Relaxed structures: SrZrO3/PbZr0.75Ti0.25O3 on CaZrO3(001)

Each layer is strained to the substrate's lattice, and an alloy is one ordered cell. In a superlattice, the layers' middles were held while the interfaces relaxed.

Bulk SrZrO3, strained in its (001) plane, started from a⁻a⁻c⁻ tilts (SrZrO3), relaxed in r2SCAN:
{"group": "C2/c", "cell": {"a": 10.146, "b": 5.671, "c": 5.671, "beta": 123.82}, "sites": [["O", "4e", 0, 0.2752, 0.25], ["O", "8f", 0.2394, 0.0623, 0.1772], ["Sr", "4e", 0, 0.2553, 0.75], ["Zr", "4d", 0.25, 0.25, 0.5]]}

Bulk PbZr0.75Ti0.25O3, strained in its (001) plane, started from a⁻a⁻c⁺ tilts (PbZr0.75Ti0.25O3), relaxed in r2SCAN:
{"group": "P-1", "cell": {"a": 5.671, "b": 5.671, "c": 8.329, "alpha": 90.12, "beta": 90.4, "gamma": 90.0}, "sites": [["O", "2i", 0.0329, 0.9647, 0.2504], ["O", "2i", 0.1865, 0.3139, 0.0014], ["O", "2i", 0.2404, 0.7231, 0.5254], ["O", "2i", 0.2794, 0.2374, 0.4979], ["O", "2i", 0.3108, 0.8105, 0.9748], ["O", "2i", 0.4675, 0.5326, 0.2569], ["Pb", "2i", 0.0139, 0.5065, 0.2536], ["Pb", "2i", 0.4948, 0.9914, 0.2613], ["Ti", "1h", 0.5, 0.5, 0.5], ["Zr", "1a", 0, 0, 0], ["Zr", "1b", 0, 0, 0.5], ["Zr", "1e", 0.5, 0.5, 0]]}

Bulk PbZr0.75Ti0.25O3, strained in its (001) plane, started from a⁻a⁻c⁻ tilts (PbZr0.75Ti0.25O3), relaxed in r2SCAN:
{"group": "P-1", "cell": {"a": 5.671, "b": 5.671, "c": 8.329, "alpha": 90.12, "beta": 90.4, "gamma": 90.0}, "sites": [["O", "2i", 0.033, 0.9647, 0.2504], ["O", "2i", 0.1865, 0.3139, 0.0014], ["O", "2i", 0.2406, 0.7233, 0.5255], ["O", "2i", 0.2792, 0.2377, 0.4979], ["O", "2i", 0.3108, 0.8105, 0.9747], ["O", "2i", 0.4675, 0.5327, 0.2569], ["Pb", "2i", 0.0139, 0.5065, 0.2536], ["Pb", "2i", 0.4948, 0.9914, 0.2613], ["Ti", "1h", 0.5, 0.5, 0.5], ["Zr", "1a", 0, 0, 0], ["Zr", "1b", 0, 0, 0.5], ["Zr", "1e", 0.5, 0.5, 0]]}

A superlattice of the two layers (72 O, 11 Pb, 13 Sr, 3 Ti and 21 Zr atoms), relaxed in r2SCAN:
120
Lattice="5.671 0 0 0 5.671 0 -0.1614 -0.0467 50.1139" pbc="T T T"
O 3.89 1.062 0.184
O 4.585 3.877 0.153
Pb 5.608 2.991 2.144
O 0.193 5.481 2.076
Pb 2.827 0.221 2.176
O 2.604 2.75 2.151
O 4.13 1.337 3.96
Ti 2.778 2.866 4.148
O 4.269 4.064 4.066
Zr -0.012 0.023 4.152
O 1.457 1.406 4.274
O 1.473 4.168 4.354
Pb 2.842 0.131 6.167
O 3.034 2.642 6.196
Pb 5.523 2.926 6.216
O 5.393 5.663 6.238
O 1.705 4.58 8.119
O 0.999 1.763 8.341
Zr 2.777 2.819 8.329
O 4.555 3.874 8.317
Zr 5.612 5.654 8.329
O 3.848 1.057 8.539
Pb 0.005 2.851 10.441
O 0.113 5.45 10.415
O 2.578 2.999 10.469
Pb 2.732 5.601 10.505
O 4.221 1.545 12.282
O 1.496 1.321 12.476
Ti 2.747 2.81 12.494
O 3.999 4.299 12.511
Zr 5.583 5.646 12.494
O 1.274 4.075 12.706
Pb 2.763 0.019 14.482
O 2.917 2.621 14.519
Pb 5.49 2.769 14.546
O 5.382 0.17 14.572
O 1.644 4.572 16.484
O 0.904 1.776 16.607
Zr 2.712 2.778 16.67
O 4.465 3.881 16.713
Zr 5.552 5.623 16.66
O 3.776 1.034 16.852
O 0.121 0.032 18.753
Pb -0.013 2.645 18.78
O 2.435 2.919 18.795
Pb 2.673 5.474 18.81
O 4.008 1.411 20.653
O 4.02 4.205 20.75
Zr 5.527 5.579 20.843
Ti 2.727 2.767 20.886
O 1.259 1.488 21.013
O 1.355 4.243 21.058
Sr 2.706 -0.014 22.789
O 2.917 2.709 22.842
Pb 5.555 2.665 22.844
O 5.25 0.123 22.906
O 1.617 4.569 24.743
O 0.931 1.725 24.81
Zr 2.68 2.783 24.982
Zr 5.542 5.596 25.006
O 3.823 1.109 25.245
O 4.369 3.954 25.266
O 0.193 0.037 27.084
Sr 5.493 2.621 27.081
O 2.343 2.882 27.075
Sr 2.713 5.468 27.069
O 3.814 1.088 28.901
O 4.388 3.921 28.909
Zr 2.681 2.793 29.174
Zr 5.516 5.625 29.183
O 0.974 1.664 29.447
O 1.553 4.499 29.452
Sr 2.657 0.116 31.274
O 3.025 2.704 31.273
Sr 5.532 2.95 31.272
O 5.164 5.542 31.274
O 0.968 1.659 33.095
O 1.545 4.495 33.095
Zr 2.674 2.789 33.37
Zr 5.51 5.624 33.37
O 3.803 1.083 33.645
O 4.38 3.918 33.645
O 0.19 0.039 35.463
Sr 5.49 2.627 35.463
O 2.323 2.875 35.463
Sr 2.694 5.462 35.463
O 3.803 1.083 37.281
O 4.38 3.918 37.281
Zr 2.674 2.789 37.556
Zr 5.51 5.624 37.556
O 0.968 1.659 37.831
O 1.545 4.495 37.831
Sr 2.654 0.116 39.649
O 3.025 2.703 39.649
Sr 5.529 2.951 39.649
O 5.158 5.538 39.649
O 0.964 1.658 41.466
O 1.54 4.494 41.463
Zr 2.669 2.788 41.741
Zr 5.505 5.624 41.738
O 3.798 1.082 42.014
O 4.375 3.918 42.014
O 0.182 0.037 43.829
Sr 5.482 2.626 43.832
O 2.314 2.876 43.831
Sr 2.683 5.461 43.829
O 3.793 1.084 45.64
O 4.367 3.916 45.649
Zr 2.663 2.789 45.925
Zr 5.495 5.623 45.915
O 0.961 1.65 46.194
O 1.524 4.487 46.197
Sr 2.626 0.129 48.011
O 3.003 2.693 48.02
Sr -0.147 2.953 48.016
O 5.134 5.548 48.006
O 0.989 1.601 49.834
O 1.477 4.432 49.763
Zr 5.476 -0.025 50.074
Zr 2.657 2.829 50.105
